Relaxed structures: MgScSe2I

In MgScSe2I, one Sc atom in 5 was replaced by Ti, Mn or Zr. All runs used one cell of 25 atoms, in which the atoms and the lattice relaxed.

MgScSe2I (I-4m2), relaxed in r2SCAN (VASP):
{"group": "I-4m2", "cell": {"a": 4.313, "c": 15.949}, "sites": [["I", "2d", 0, 0.5, 0.75], ["Mg", "2c", 0, 0.5, 0.25], ["Sc", "2b", 0, 0, 0.5], ["Se", "4f", 0, 0.5, 0.0882]]}

Ti substituting for Sc in MgScSe2I (I-4m2), 1 in 5, spin-polarized, relaxed in r2SCAN (VASP):
{"group": "I-4", "cell": {"a": 9.632, "c": 15.843}, "sites": [["I", "2d", 0, 0.5, 0.75], ["I", "8g", 0.1018, 0.2008, 0.2511], ["Mg", "2c", 0, 0.5, 0.25], ["Mg", "8g", 0.0977, 0.198, 0.7518], ["Sc", "8g", 0.1025, 0.7006, 0.4991], ["Se", "4f", 0, 0.5, 0.0879], ["Se", "8g", 0.0977, 0.1939, 0.9151], ["Se", "8g", 0.098, 0.2015, 0.5888], ["Ti", "2a", 0, 0, 0]]}

Ti substituting for Sc in MgScSe2I (I-4m2), 1 in 5, spin-polarized, relaxed in PBEsol (VASP):
{"group": "I-4", "cell": {"a": 9.503, "c": 15.851}, "sites": [["I", "2d", 0, 0.5, 0.75], ["I", "8g", 0.1018, 0.2011, 0.2544], ["Mg", "2c", 0, 0.5, 0.25], ["Mg", "8g", 0.0982, 0.1977, 0.7509], ["Sc", "8g", 0.1038, 0.6996, 0.5001], ["Se", "4f", 0, 0.5, 0.0878], ["Se", "8g", 0.0953, 0.1914, 0.914], ["Se", "8g", 0.1, 0.2046, 0.5882], ["Ti", "2a", 0, 0, 0]]}

Mn substituting for Sc in MgScSe2I (I-4m2), 1 in 5, spin-polarized, relaxed in r2SCAN (VASP):
{"group": "I-4", "cell": {"a": 9.601, "c": 15.881}, "sites": [["I", "2a", 0, 0, 0], ["I", "8g", 0.1015, 0.7015, 0.5019], ["Mg", "2b", 0, 0, 0.5], ["Mg", "8g", 0.098, 0.6982, 0.0002], ["Mn", "2c", 0, 0.5, 0.25], ["Sc", "8g", 0.1056, 0.1988, 0.751], ["Se", "4e", 0, 0, 0.3374], ["Se", "8g", 0.0967, 0.6918, 0.1621], ["Se", "8g", 0.0988, 0.7025, 0.8379]]}

Mn substituting for Sc in MgScSe2I (I-4m2), 1 in 5, spin-polarized, relaxed in PBEsol (VASP):
{"group": "I-4", "cell": {"a": 9.459, "c": 15.823}, "sites": [["I", "2a", 0, 0, 0], ["I", "8g", 0.1032, 0.7023, 0.5087], ["Mg", "2b", 0, 0, 0.5], ["Mg", "8g", 0.0975, 0.6964, 0.9987], ["Mn", "2c", 0, 0.5, 0.25], ["Sc", "8g", 0.1101, 0.196, 0.7528], ["Se", "4e", 0, 0, 0.3368], ["Se", "8g", 0.0906, 0.6841, 0.1612], ["Se", "8g", 0.101, 0.7076, 0.8363]]}

Zr substituting for Sc in MgScSe2I (I-4m2), 1 in 5, spin-polarized, relaxed in r2SCAN (VASP):
{"group": "I-4", "cell": {"a": 9.676, "c": 15.937}, "sites": [["I", "2a", 0, 0, 0], ["I", "8g", 0.0991, 0.6986, 0.4974], ["Mg", "2b", 0, 0, 0.5], ["Mg", "8g", 0.0979, 0.6993, 0.0005], ["Sc", "8g", 0.0971, 0.2017, 0.7482], ["Se", "4e", 0, 0, 0.3391], ["Se", "8g", 0.0993, 0.6996, 0.8389], ["Se", "8g", 0.1032, 0.7031, 0.1629], ["Zr", "2c", 0, 0.5, 0.25]]}

Zr substituting for Sc in MgScSe2I (I-4m2), 1 in 5, spin-polarized, relaxed in PBEsol (VASP):
{"group": "I-4", "cell": {"a": 9.504, "c": 16.062}, "sites": [["I", "2d", 0, 0.5, 0.75], ["I", "8g", 0.1, 0.1995, 0.2513], ["Mg", "2c", 0, 0.5, 0.25], ["Mg", "8g", 0.0992, 0.1992, 0.7481], ["Sc", "8g", 0.0995, 0.6998, 0.4993], ["Se", "4f", 0, 0.5, 0.0892], ["Se", "8g", 0.0997, 0.199, 0.9106], ["Se", "8g", 0.1014, 0.2033, 0.5876], ["Zr", "2a", 0, 0, 0]]}
